Relaxed structures from a DFT study of these cases:
- an O vacancy with added H near the interface of amorphous Al2O3 on bixbyite In2O3(001)
- an O vacancy near the interface of amorphous Al2O3 on bixbyite In2O3(001)

They can include metastable forms and reference structures, such as a clean host or a free molecule. Learned potentials proposed many of the starting structures, and made any amorphous part.

A periodic cell (Al44HIn48O137, charge +3), relaxed in r2SCAN:
230
Lattice="10.1571 0 0 0 10.1571 0 0 0 26.5713" pbc="T T T"
O 8.82 6.365 0.032
O 6.481 4.122 0.093
O 3.82 9.591 0.282
In 2.694 7.925 1.039
In 7.799 2.702 1.139
In 0.037 4.909 1.126
In 0.154 9.88 1.07
In 5.261 0.602 1.232
In 2.671 2.755 1.19
In 7.599 7.793 1.188
In 5.365 5.486 1.325
O 1.239 6.44 2.034
O 9.287 1.273 2.068
O 4.128 4.068 2.145
O 6.277 9.131 2.132
O 4.01 6.847 2.345
O 1.681 9.245 2.404
O 3.623 1.363 2.51
O 8.69 4.134 2.495
O 9.069 8.691 2.472
O 6.46 1.77 2.606
O 1.322 3.675 2.58
O 6.803 6.374 2.552
In 7.794 0.147 3.344
In 2.643 5.265 3.314
In 0.466 7.765 3.642
In 9.96 2.696 3.69
In 5.516 7.793 3.712
In 4.877 2.71 3.753
In 2.649 0.188 4.017
In 7.775 5.236 4.098
O 1.336 1.739 4.812
O 6.417 3.688 4.817
O 1.702 6.379 4.839
O 9.096 6.823 4.793
O 3.977 8.75 4.755
O 8.73 1.289 4.853
O 3.635 4.153 4.872
O 6.777 9.208 4.862
O 6.306 6.451 5.249
O 1.23 9.126 5.187
O 4.087 1.353 5.257
O 9.196 4.039 5.259
In 0.138 0.502 6.223
In 2.672 2.715 6.233
In 7.758 2.7 6.236
In 5.206 4.906 6.249
In 0.143 5.593 6.229
In 2.652 7.791 6.217
In 7.748 7.788 6.227
In 5.208 9.982 6.227
O 6.325 1.366 7.184
O 1.256 4.053 7.199
O 4.076 6.445 7.187
O 9.179 9.12 7.18
O 3.629 9.207 7.542
O 1.709 1.276 7.569
O 9.102 1.726 7.631
O 6.785 4.127 7.555
O 8.72 6.358 7.552
O 1.326 6.822 7.633
O 6.398 8.753 7.628
O 4.016 3.664 7.66
In 7.748 0.16 8.408
In 2.67 5.243 8.431
In 0.491 2.691 8.757
In 5.559 2.699 8.777
In 4.858 7.785 8.751
In 9.939 7.777 8.765
In 2.664 0.153 9.105
In 7.764 5.234 9.091
O 6.408 6.812 9.845
O 6.782 1.264 9.947
O 4.012 1.715 9.925
O 9.109 3.646 9.866
O 1.322 8.739 9.898
O 8.709 9.199 9.949
O 1.714 4.11 9.976
O 3.633 6.364 9.965
O 6.367 4.046 10.308
O 9.185 6.421 10.334
O 4.081 9.135 10.32
O 1.241 1.344 10.355
In 5.2 0.506 11.314
In 2.678 2.659 11.325
In 7.781 2.685 11.271
In 0.139 4.861 11.28
In 5.247 5.589 11.273
In 2.682 7.797 11.293
In 7.719 7.767 11.278
In 0.111 9.969 11.302
O 4.144 4.008 12.17
O 1.237 6.397 12.33
O 6.267 9.098 12.258
O 9.172 1.331 12.38
O 8.766 4.089 12.638
O 6.792 6.34 12.636
O 6.433 1.781 12.65
O 1.369 3.622 12.747
O 4.026 6.854 12.7
O 9.085 8.73 12.668
O 1.667 9.148 12.684
O 3.628 1.275 12.847
In 7.661 0.081 13.43
In 2.738 5.237 13.353
In 4.922 2.723 13.827
In 0.401 7.693 13.785
In 10.001 2.692 13.867
In 5.521 7.72 13.934
In 7.888 5.279 14.133
In 2.604 0.016 14.249
O 3.813 4.228 14.824
O 8.969 6.907 14.925
O 6.982 8.921 14.94
O 1.102 1.376 15.061
O 6.7 3.575 15.063
O 4.153 8.996 15.053
O 8.682 1.087 15.189
O 5.783 1.22 15.219
O 2.102 6.245 15.233
O 9.339 4.075 15.354
O 6.198 6.201 15.362
O 1.149 8.852 15.487
Al 7.251 1.999 15.728
Al 10.102 0.138 15.993
Al 7.98 7.968 15.969
Al 4.8 0.092 16.12
Al 6.056 4.729 16.267
Al 3.054 4.946 16.261
O 3.366 1.112 16.397
O 1.61 3.865 16.526
Al 1.709 7.338 16.604
Al 1.924 2.061 16.683
Al 0.023 4.725 16.721
O 9.192 8.984 16.908
O 4.634 4.125 17.147
O 0.182 6.459 17.261
O 7.493 4.794 17.427
O 0.586 1.063 17.465
O 7.261 2.041 17.496
O 7.236 7.542 17.533
O 2.88 6.186 17.599
O 5.636 9.821 17.621
O 1.507 8.531 18.138
Al 9.791 7.88 18.307
O 9.756 3.808 18.367
O 2.457 2.705 18.529
Al 4.173 3.175 18.538
Al 7.98 3.355 18.483
Al 7.567 6.149 18.546
Al 6.566 0.816 18.643
Al 5.957 8.276 18.648
Al 0.952 -0.001 18.749
O 4.242 7.93 19.037
Al 1.149 3.666 19.235
O 5.1 1.816 19.36
Al 3.273 6.115 19.36
Al 2.775 8.657 19.507
O 6.281 6.663 19.582
O 8.96 6.739 19.562
O 9.75 9.326 19.552
O 2.445 0.226 19.74
O 6.93 4.05 19.75
O 4.249 4.522 19.692
O 6.913 9.514 19.669
O 7.919 1.778 19.845
O 1.804 5.027 20.062
O 2.216 7.325 20.436
Al 4.093 0.983 20.733
H 1.116 1.737 20.671
Al 5.954 5.372 20.723
Al 8.366 9.434 20.676
O 0.558 2.541 20.789
Al 6.513 2.678 20.909
Al 8.986 1.998 21.254
O 4.332 6.143 21.365
Al 8.651 6.551 21.366
O 3.202 2.388 21.464
Al 3.804 4.19 21.46
O 5.692 1.223 21.684
Al 1.682 6.083 21.663
O 3.784 9.465 21.71
O 5.507 3.896 21.839
O 9.161 0.388 21.884
O 7.32 5.593 21.877
O 7.982 8.163 21.85
O 7.902 2.97 22.118
O 10.111 5.839 22.139
Al 3.985 7.656 22.233
O 2.383 4.514 22.482
Al 1.775 2.787 22.551
O 1.454 0.978 22.83
O 2.428 7.24 22.949
Al 2.954 0.055 23.1
Al 7.026 4.224 23.181
Al 10.125 0.078 23.39
Al 6.977 8.23 23.39
Al 5.774 1.198 23.458
O 5.236 7.724 23.515
Al 10.069 4.962 23.75
O 0.664 3.291 23.877
O 0.108 8.584 23.932
O 6.9 9.988 23.947
O 4.094 1.035 23.995
O 6.216 2.741 24.156
O 6.144 5.358 24.248
O 8.464 4.671 24.274
O 7.976 7.333 24.488
Al 1.752 7.835 24.573
O 2.544 9.418 24.55
O 9.399 1.054 24.7
O 0.918 6.044 24.727
Al 4.901 6.432 24.917
O 4.054 4.676 25.232
Al 7.884 0.348 25.379
Al 0.294 2.388 25.443
Al 2.424 5.289 25.427
Al 7.487 5.759 25.395
Al 9.457 7.792 25.444
Al 5.275 3.37 25.53
O 3.185 6.94 25.577
Al 3.222 0.591 25.66
O 1.587 1.354 26.233
O 4.227 2.093 26.349
O 6.036 6.78 26.324
O 0.902 8.22 26.313
O 8.589 9.165 26.31
O 6.894 1.189 26.491
O 9.428 3.251 26.524
O 1.714 4.184 26.518

A periodic cell (Al44HIn48O137, net moment 1 μB), relaxed in r2SCAN:
230
Lattice="10.1571 0 0 0 10.1571 0 0 0 26.5713" pbc="T T T"
O 8.831 6.385 0.025
O 6.487 4.128 0.089
O 1.806 4.347 0.054
O 3.829 9.638 0.278
In 2.708 7.95 1.011
In 7.826 2.724 1.119
In 0.058 4.95 1.128
In 0.161 9.9 1.058
In 5.276 0.641 1.221
In 2.684 2.796 1.183
In 7.599 7.816 1.158
In 5.372 5.506 1.302
O 9.296 1.29 2.073
O 1.235 6.479 2.063
O 6.277 9.15 2.122
O 4.153 4.094 2.165
O 4.016 6.87 2.327
O 1.691 9.266 2.397
O 3.633 1.39 2.509
O 8.703 4.154 2.488
O 6.812 6.393 2.538
O 9.068 8.708 2.462
O 6.478 1.794 2.606
O 1.337 3.691 2.605
In 7.797 0.161 3.334
In 2.654 5.287 3.31
In 0.467 7.783 3.638
In 4.887 2.724 3.75
In 9.97 2.705 3.685
In 5.52 7.805 3.696
In 2.659 0.198 4.004
In 7.777 5.245 4.085
O 1.34 1.74 4.818
O 6.425 3.694 4.825
O 9.1 6.829 4.794
O 3.981 8.755 4.757
O 8.737 1.29 4.857
O 3.639 4.162 4.884
O 1.707 6.382 4.852
O 6.784 9.214 4.86
O 6.306 6.456 5.243
O 1.237 9.129 5.189
O 4.096 1.36 5.259
O 9.198 4.043 5.258
In 0.141 0.498 6.221
In 2.677 2.715 6.233
In 7.762 2.698 6.236
In 0.149 5.592 6.226
In 2.656 7.79 6.218
In 7.752 7.787 6.222
In 5.213 9.981 6.223
In 5.211 4.908 6.25
O 6.33 1.36 7.191
O 1.254 4.046 7.207
O 4.08 6.44 7.196
O 9.185 9.113 7.19
O 3.636 9.201 7.548
O 1.714 1.269 7.575
O 9.104 1.719 7.638
O 6.785 4.119 7.562
O 8.721 6.349 7.556
O 1.331 6.815 7.644
O 6.402 8.746 7.631
O 4.018 3.659 7.672
In 7.754 0.148 8.415
In 2.668 5.231 8.44
In 0.495 2.677 8.763
In 5.559 2.684 8.784
In 4.864 7.772 8.754
In 9.937 7.762 8.774
In 2.663 0.137 9.109
In 7.768 5.218 9.097
O 4.013 1.692 9.932
O 9.108 3.621 9.878
O 6.41 6.795 9.851
O 1.322 8.723 9.903
O 6.783 1.244 9.953
O 1.713 4.088 9.987
O 3.638 6.346 9.972
O 8.707 9.177 9.962
O 6.374 4.024 10.318
O 9.183 6.395 10.343
O 4.084 9.114 10.325
O 1.234 1.32 10.364
In 5.203 0.48 11.325
In 2.673 2.627 11.337
In 7.787 2.655 11.289
In 0.13 4.826 11.297
In 5.249 5.564 11.28
In 7.718 7.74 11.3
In 2.681 7.776 11.298
In 0.109 9.943 11.325
O 4.141 3.976 12.162
O 1.238 6.367 12.305
O 6.267 9.072 12.275
O 9.167 1.299 12.404
O 6.43 1.753 12.649
O 6.79 6.301 12.639
O 8.767 4.053 12.662
O 4.025 6.831 12.703
O 9.087 8.696 12.682
O 1.667 9.112 12.687
O 3.623 1.241 12.849
O 1.362 3.585 12.762
In 2.737 5.207 13.342
In 7.656 0.043 13.474
In 4.921 2.677 13.84
In 0.395 7.626 13.794
In 10.011 2.644 13.916
In 5.511 7.679 13.961
In 7.858 5.22 14.165
In 2.588 10.139 14.267
O 3.845 4.213 14.806
O 8.936 6.855 14.906
O 6.984 8.85 14.952
O 1.086 1.296 15.062
O 6.664 3.529 15.072
O 4.153 8.985 15.06
O 8.68 1.021 15.222
O 5.814 1.158 15.189
O 2.043 6.182 15.173
O 6.147 6.129 15.345
O 9.288 3.995 15.397
O 1.136 8.772 15.473
Al 7.261 1.966 15.742
Al 10.123 0.031 16.048
Al 7.974 7.899 16
Al 4.798 0.087 16.131
Al 3.012 4.851 16.226
Al 5.997 4.676 16.289
O 3.384 1.134 16.379
O 1.587 3.765 16.436
Al 1.663 7.253 16.589
Al 1.901 1.994 16.754
Al 0.013 4.622 16.77
O 9.173 8.892 16.926
O 4.572 4.066 17.173
O 0.145 6.371 17.225
O 7.429 4.766 17.43
O 0.662 0.888 17.463
O 7.226 2.042 17.491
O 2.853 6.108 17.504
O 7.162 7.464 17.52
O 5.643 9.837 17.621
O 1.489 8.371 18.124
Al 9.859 7.836 18.335
O 9.721 3.756 18.38
Al 7.94 3.342 18.508
O 2.342 2.75 18.595
Al 4.07 3.192 18.613
Al 7.519 6.102 18.59
Al 5.968 8.274 18.634
Al 6.528 0.848 18.671
O 4.251 7.864 18.832
Al 0.839 0.271 19.089
O 5.042 1.833 19.345
Al 3.184 6.073 19.252
Al 2.795 8.634 19.307
Al 1.016 3.641 19.479
O 8.957 6.674 19.541
O 9.776 9.184 19.614
O 2.571 0.168 19.689
O 4.161 4.572 19.744
O 6.303 6.719 19.673
O 6.922 9.527 19.654
H 0.123 1.465 19.832
O 7.839 1.831 19.826
O 6.926 4.123 19.768
O 1.673 5.206 19.935
O 2.498 7.369 20.495
Al 4.047 0.99 20.728
Al 8.368 9.448 20.681
Al 5.996 5.423 20.821
Al 6.558 2.681 20.936
Al 9.122 2.061 21.145
O 0.403 3.123 21.125
Al 8.671 6.571 21.348
O 3.209 2.43 21.482
Al 3.863 4.235 21.557
Al 1.692 6.132 21.616
O 4.47 6.1 21.584
O 5.683 1.232 21.663
O 7.966 8.169 21.842
O 3.817 9.527 21.782
O 9.118 0.426 21.867
O 5.559 3.879 21.863
O 7.395 5.58 21.925
O 7.925 2.91 22.115
O 10.138 5.964 22.156
Al 3.95 7.69 22.179
Al 1.65 2.854 22.399
O 2.364 4.596 22.411
O 1.425 1.023 22.816
O 2.41 7.29 22.948
Al 2.942 0.144 23.105
Al 7.103 4.18 23.178
Al 10.105 0.124 23.337
Al 5.784 1.205 23.428
Al 6.972 8.242 23.377
O 5.238 7.751 23.517
Al 10.118 4.996 23.713
O 0.774 3.37 23.945
O 0.106 8.64 23.93
O 6.905 9.997 23.944
O 4.117 1.078 24.02
O 6.264 2.722 24.17
O 8.523 4.673 24.279
O 6.182 5.318 24.256
O 7.985 7.345 24.474
Al 1.766 7.893 24.547
O 2.538 9.484 24.555
O 9.402 1.088 24.686
O 0.905 6.104 24.738
Al 4.921 6.443 24.85
O 4.042 4.693 25.131
Al 7.896 0.364 25.358
Al 0.307 2.401 25.402
Al 2.428 5.335 25.387
Al 7.521 5.772 25.37
Al 9.479 7.804 25.414
Al 5.288 3.418 25.481
Al 3.243 0.644 25.65
O 3.209 6.974 25.552
O 1.619 1.424 26.227
O 6.043 6.787 26.294
O 0.915 8.251 26.311
O 8.602 9.176 26.288
O 4.258 2.147 26.357
O 6.937 1.187 26.509
O 9.497 3.266 26.54

A periodic cell (Al44HIn48O137, charge +2, net moment 1 μB), relaxed in r2SCAN:
230
Lattice="10.1571 0 0 0 10.1571 0 0 0 26.5713" pbc="T T T"
O 8.802 6.316 0.034
O 6.454 4.059 0.104
O 1.776 4.289 0.065
O 3.802 9.575 0.304
In 2.678 7.894 1.008
In 0.144 9.85 1.044
In 7.809 2.671 1.111
In 0.033 4.895 1.124
In 5.253 0.597 1.225
In 2.661 2.744 1.186
In 7.575 7.765 1.16
In 5.353 5.451 1.312
O 9.287 1.243 2.072
O 1.213 6.431 2.067
O 6.263 9.109 2.128
O 4.126 4.053 2.176
O 3.994 6.828 2.336
O 1.669 9.225 2.399
O 3.617 1.353 2.523
O 8.683 4.106 2.49
O 6.788 6.351 2.547
O 9.05 8.665 2.463
O 6.46 1.751 2.613
O 1.321 3.648 2.613
In 7.789 0.127 3.326
In 2.632 5.251 3.31
In 0.459 7.757 3.634
In 9.952 2.672 3.682
In 5.504 7.776 3.693
In 4.877 2.696 3.75
In 2.641 0.172 4.005
In 7.773 5.221 4.084
O 1.33 1.724 4.827
O 6.415 3.677 4.826
O 9.093 6.809 4.797
O 3.976 8.737 4.759
O 8.723 1.27 4.856
O 3.633 4.147 4.888
O 1.703 6.367 4.856
O 6.773 9.194 4.859
O 6.303 6.441 5.247
O 1.229 9.113 5.192
O 4.082 1.343 5.264
O 9.196 4.029 5.261
In 0.139 0.495 6.221
In 2.673 2.709 6.231
In 7.76 2.691 6.232
In 5.206 4.899 6.247
In 0.145 5.584 6.227
In 2.654 7.783 6.217
In 7.746 7.778 6.217
In 5.211 9.973 6.217
O 6.326 1.359 7.184
O 1.261 4.051 7.216
O 4.083 6.44 7.201
O 9.178 9.114 7.179
O 3.633 9.204 7.549
O 1.713 1.275 7.581
O 9.108 1.724 7.637
O 6.79 4.124 7.564
O 8.724 6.357 7.559
O 1.33 6.816 7.646
O 6.402 8.746 7.629
O 4.017 3.66 7.672
In 7.752 0.155 8.403
In 2.678 5.242 8.44
In 0.5 2.69 8.764
In 5.571 2.703 8.778
In 4.863 7.787 8.755
In 9.944 7.78 8.764
In 2.679 0.166 9.11
In 7.771 5.236 9.097
O 6.8 1.274 9.937
O 4.024 1.737 9.949
O 9.129 3.661 9.867
O 6.417 6.817 9.857
O 1.33 8.749 9.895
O 8.719 9.2 9.949
O 1.728 4.115 10.004
O 3.641 6.368 9.982
O 6.373 4.051 10.326
O 9.198 6.423 10.345
O 4.09 9.149 10.324
O 1.26 1.357 10.369
In 5.218 0.522 11.312
In 7.816 2.688 11.266
In 0.168 4.877 11.3
In 5.258 5.6 11.287
In 2.683 7.815 11.297
In 7.734 7.766 11.291
In 0.125 9.973 11.305
In 2.685 2.674 11.359
O 4.14 4.043 12.23
O 6.288 9.114 12.237
O 1.257 6.416 12.349
O 9.207 1.344 12.377
O 6.456 1.794 12.624
O 8.818 4.082 12.636
O 6.792 6.332 12.662
O 4.035 6.896 12.704
O 9.099 8.734 12.665
O 1.681 9.169 12.687
O 1.432 3.655 12.825
O 3.639 1.316 12.876
In 7.686 0.097 13.431
In 2.769 5.3 13.421
In 4.962 2.767 13.81
In 0.399 7.702 13.811
In 10.049 2.685 13.906
In 5.517 7.771 13.919
In 7.941 5.265 14.133
In 2.598 0.035 14.273
O 4.145 4.55 14.902
O 8.97 6.887 14.911
O 6.978 8.939 14.901
O 6.696 3.655 14.979
O 1.126 1.367 15.112
O 4.178 9.076 15.054
O 8.703 1.123 15.151
O 5.814 1.298 15.179
O 2.078 6.263 15.277
O 9.35 4.063 15.377
O 6.325 6.393 15.479
O 1.134 8.857 15.473
Al 7.293 2.088 15.678
Al 7.809 7.823 15.931
Al 10.068 0.079 16.005
Al 4.86 0.166 16.12
Al 5.894 4.783 16.155
Al 3.08 4.965 16.293
O 1.665 3.857 16.44
O 3.446 1.202 16.479
Al 0.064 4.721 16.743
Al 1.689 7.404 16.668
Al 1.932 2.044 16.779
O 9.108 8.933 16.812
O 4.578 4.116 17.235
O 7.344 4.803 17.34
O 0.187 6.481 17.313
O 7.303 2.102 17.419
O 0.633 0.907 17.477
O 5.873 9.837 17.488
O 2.976 6.239 17.588
O 7.411 7.494 17.717
O 1.94 8.6 18.04
Al 9.273 7.705 18.222
O 9.718 3.779 18.29
Al 7.927 3.433 18.434
Al 6.665 0.894 18.583
O 2.344 2.738 18.564
Al 4.099 3.122 18.611
Al 7.224 5.945 18.692
Al 6.087 8.477 18.779
Al 1.004 9.97 18.81
H 9.939 1.268 19.165
Al 2.976 5.81 19.272
O 5.19 1.871 19.353
Al 0.966 3.558 19.402
O 5.877 6.755 19.542
Al 3.013 8.697 19.471
O 9.849 8.928 19.503
O 8.698 6.529 19.609
O 4.653 9.196 19.586
O 7.239 9.63 19.558
O 6.885 4.303 19.686
O 7.869 1.98 19.762
O 4.038 4.46 19.816
O 2.357 0.132 19.899
O 1.47 5.161 19.924
O 2.771 7.212 20.372
Al 4.169 0.64 20.668
Al 8.535 9.317 20.673
Al 6.466 2.593 20.87
O 0.423 2.78 20.929
Al 5.841 5.418 20.86
Al 9.014 2.033 21.179
Al 8.607 6.459 21.393
O 3.256 2.237 21.54
O 5.735 1.085 21.649
Al 3.828 4.035 21.626
Al 1.652 6.012 21.636
O 9.182 0.377 21.787
O 5.546 3.776 21.819
O 4.4 5.921 21.793
O 7.981 8.113 21.839
O 3.759 9.388 21.911
O 7.242 5.597 21.954
O 7.86 2.907 22.085
O 10.082 5.827 22.151
Al 3.927 7.583 22.233
Al 1.625 2.674 22.329
O 2.26 4.43 22.316
O 1.383 0.939 22.868
O 2.309 7.209 22.878
Al 2.92 0.118 23.13
Al 7.026 4.121 23.176
Al 10.081 0.047 23.345
Al 5.758 1.117 23.422
Al 6.952 8.172 23.379
O 5.226 7.671 23.546
Al 10.08 4.891 23.728
O 0.703 3.256 23.882
O 0.061 8.559 23.926
O 6.895 9.921 23.944
O 4.112 1.001 24.066
O 6.226 2.647 24.155
O 8.47 4.604 24.261
O 6.134 5.217 24.3
O 7.953 7.264 24.479
Al 1.724 7.828 24.527
O 2.499 9.415 24.566
O 9.357 1.01 24.677
O 0.878 6.014 24.727
Al 4.893 6.37 24.859
O 3.99 4.613 25.121
Al 7.859 0.291 25.364
Al 0.271 2.322 25.381
Al 2.396 5.275 25.401
Al 7.491 5.693 25.38
Al 9.443 7.732 25.421
Al 5.259 3.356 25.474
O 3.174 6.913 25.528
Al 3.214 0.566 25.666
O 1.573 1.347 26.247
O 6.014 6.722 26.308
O 0.882 8.178 26.311
O 8.576 9.109 26.296
O 4.226 2.088 26.378
O 6.914 1.125 26.519
O 9.474 3.21 26.521

A periodic cell (Al44HIn48O137, charge +3), relaxed in r2SCAN:
230
Lattice="10.1571 0 0 0 10.1571 0 0 0 26.5713" pbc="T T T"
O 1.762 4.248 0.05
O 8.806 6.313 0.044
O 6.463 4.065 0.101
O 3.806 9.566 0.308
In 2.683 7.889 1.023
In 7.812 2.667 1.12
In 0.036 4.886 1.131
In 0.149 9.848 1.054
In 5.256 0.587 1.234
In 2.662 2.731 1.197
In 7.582 7.76 1.178
In 5.362 5.444 1.331
O 9.289 1.241 2.076
O 1.222 6.422 2.067
O 6.268 9.104 2.138
O 4.129 4.042 2.177
O 4 6.82 2.35
O 1.673 9.22 2.406
O 3.621 1.343 2.529
O 8.687 4.1 2.497
O 9.057 8.662 2.472
O 6.464 1.746 2.617
O 1.324 3.644 2.616
O 6.795 6.346 2.561
In 7.793 0.123 3.334
In 2.637 5.244 3.317
In 0.464 7.749 3.639
In 9.956 2.667 3.688
In 5.509 7.771 3.704
In 4.882 2.688 3.756
In 2.646 0.166 4.013
In 7.78 5.215 4.093
O 1.335 1.719 4.833
O 6.419 3.671 4.833
O 9.1 6.803 4.805
O 3.981 8.732 4.768
O 8.728 1.264 4.863
O 3.639 4.14 4.894
O 1.708 6.36 4.861
O 6.778 9.19 4.868
O 1.233 9.106 5.199
O 4.087 1.338 5.271
O 9.202 4.022 5.27
O 6.309 6.436 5.257
In 0.143 0.489 6.222
In 2.678 2.704 6.233
In 7.764 2.684 6.235
In 5.21 4.893 6.249
In 0.152 5.578 6.23
In 2.658 7.777 6.219
In 7.752 7.773 6.22
In 5.216 9.968 6.22
O 6.33 1.353 7.194
O 1.266 4.045 7.226
O 4.087 6.433 7.207
O 9.185 9.109 7.187
O 1.717 1.27 7.589
O 9.112 1.717 7.644
O 6.793 4.116 7.572
O 8.731 6.353 7.566
O 6.409 8.741 7.637
O 3.639 9.197 7.557
O 4.02 3.653 7.681
O 1.338 6.81 7.654
In 7.758 0.149 8.401
In 2.683 5.236 8.441
In 0.505 2.682 8.762
In 5.575 2.698 8.777
In 4.868 7.78 8.75
In 9.95 7.775 8.761
In 2.684 0.161 9.109
In 7.776 5.23 9.093
O 6.808 1.267 9.946
O 9.136 3.654 9.873
O 6.42 6.809 9.862
O 1.333 8.744 9.906
O 4.031 1.733 9.964
O 1.736 4.109 10.018
O 3.645 6.359 9.989
O 8.723 9.198 9.958
O 6.38 4.044 10.337
O 4.094 9.144 10.33
O 1.264 1.352 10.38
O 9.201 6.42 10.351
In 5.229 0.514 11.3
In 7.822 2.682 11.261
In 0.173 4.873 11.287
In 5.262 5.596 11.28
In 2.689 7.81 11.291
In 7.737 7.76 11.28
In 0.128 9.966 11.299
In 2.688 2.668 11.361
O 4.146 4.04 12.241
O 6.288 9.106 12.238
O 1.263 6.403 12.349
O 9.221 1.336 12.398
O 6.466 1.784 12.633
O 8.832 4.076 12.638
O 6.793 6.332 12.671
O 4.037 6.896 12.707
O 9.099 8.727 12.673
O 1.679 9.16 12.704
O 3.632 1.323 12.907
O 1.45 3.64 12.855
In 7.687 0.086 13.416
In 2.778 5.3 13.416
In 4.976 2.774 13.799
In 0.401 7.686 13.798
In 10.053 2.686 13.899
In 5.521 7.773 13.906
In 7.952 5.266 14.119
In 2.604 0.027 14.274
O 4.172 4.596 14.912
O 8.981 6.879 14.929
O 6.979 8.947 14.908
O 6.706 3.663 14.981
O 4.177 9.066 15.063
O 8.705 1.115 15.157
O 5.805 1.318 15.198
O 1.117 1.366 15.225
O 2.068 6.292 15.277
O 9.356 4.045 15.384
O 6.346 6.41 15.494
O 1.115 8.875 15.475
Al 7.295 2.094 15.674
Al 10.031 0.044 15.946
Al 7.782 7.798 15.927
Al 4.877 0.151 16.117
Al 5.898 4.795 16.146
Al 3.1 5.026 16.287
O 1.693 3.9 16.426
O 3.451 1.175 16.504
Al 2.011 2.118 16.731
Al 0.07 4.734 16.727
Al 1.666 7.42 16.669
O 9.108 8.942 16.829
O 4.582 4.137 17.239
O 7.361 4.804 17.349
O 0.177 6.481 17.331
O 7.35 2.085 17.422
O 5.885 9.835 17.488
O 0.45 0.989 17.62
O 2.974 6.287 17.591
O 7.407 7.5 17.727
H 9.945 1.675 17.851
O 1.89 8.65 18.031
Al 9.244 7.709 18.235
O 9.747 3.671 18.251
Al 7.92 3.436 18.446
O 2.349 2.717 18.526
Al 6.664 0.894 18.587
Al 4.114 3.131 18.609
Al 7.217 5.95 18.7
Al 6.063 8.482 18.785
Al 0.963 9.924 18.878
O 5.213 1.887 19.347
Al 2.958 5.821 19.269
Al 0.993 3.551 19.405
O 5.864 6.76 19.541
Al 2.988 8.709 19.488
O 9.777 8.978 19.52
O 8.693 6.532 19.62
O 4.619 9.224 19.565
O 7.195 9.636 19.585
O 6.882 4.296 19.69
O 7.918 1.971 19.762
O 4.012 4.462 19.804
O 2.293 0.128 19.932
O 1.45 5.155 19.903
O 2.703 7.219 20.351
Al 4.188 0.65 20.695
Al 8.474 9.335 20.719
Al 6.476 2.612 20.869
O 0.438 2.695 20.87
Al 5.833 5.434 20.875
Al 9.008 2.041 21.218
Al 8.604 6.465 21.412
O 3.261 2.227 21.51
Al 3.819 4.03 21.612
Al 1.65 6.021 21.641
O 5.75 1.099 21.652
O 9.17 0.383 21.807
O 5.534 3.79 21.808
O 4.377 5.944 21.768
O 7.957 8.111 21.861
O 3.767 9.383 21.907
O 7.235 5.601 21.954
O 7.856 2.934 22.085
O 10.081 5.823 22.15
Al 1.625 2.65 22.316
O 2.246 4.414 22.282
Al 3.933 7.588 22.283
O 1.389 0.919 22.858
O 2.307 7.209 22.886
Al 2.919 0.097 23.14
Al 7.02 4.135 23.194
Al 10.086 0.038 23.364
Al 5.759 1.123 23.434
Al 6.944 8.173 23.415
O 5.218 7.674 23.577
Al 10.081 4.884 23.736
O 0.688 3.236 23.854
O 0.058 8.548 23.933
O 6.893 9.927 23.954
O 4.107 0.997 24.06
O 6.216 2.661 24.152
O 8.468 4.608 24.265
O 6.135 5.239 24.3
O 7.952 7.264 24.497
Al 1.718 7.814 24.549
O 2.503 9.399 24.573
O 9.36 1.008 24.683
O 0.895 5.994 24.724
Al 4.893 6.367 24.896
O 3.999 4.609 25.139
Al 7.862 0.295 25.378
Al 0.277 2.324 25.387
Al 2.403 5.264 25.422
Al 7.488 5.686 25.402
Al 9.436 7.736 25.439
Al 5.257 3.343 25.495
O 3.174 6.904 25.548
Al 3.214 0.559 25.675
O 1.573 1.335 26.246
O 6.017 6.72 26.329
O 0.882 8.168 26.314
O 8.576 9.114 26.309
O 4.224 2.076 26.381
O 6.904 1.136 26.515
O 9.466 3.209 26.517
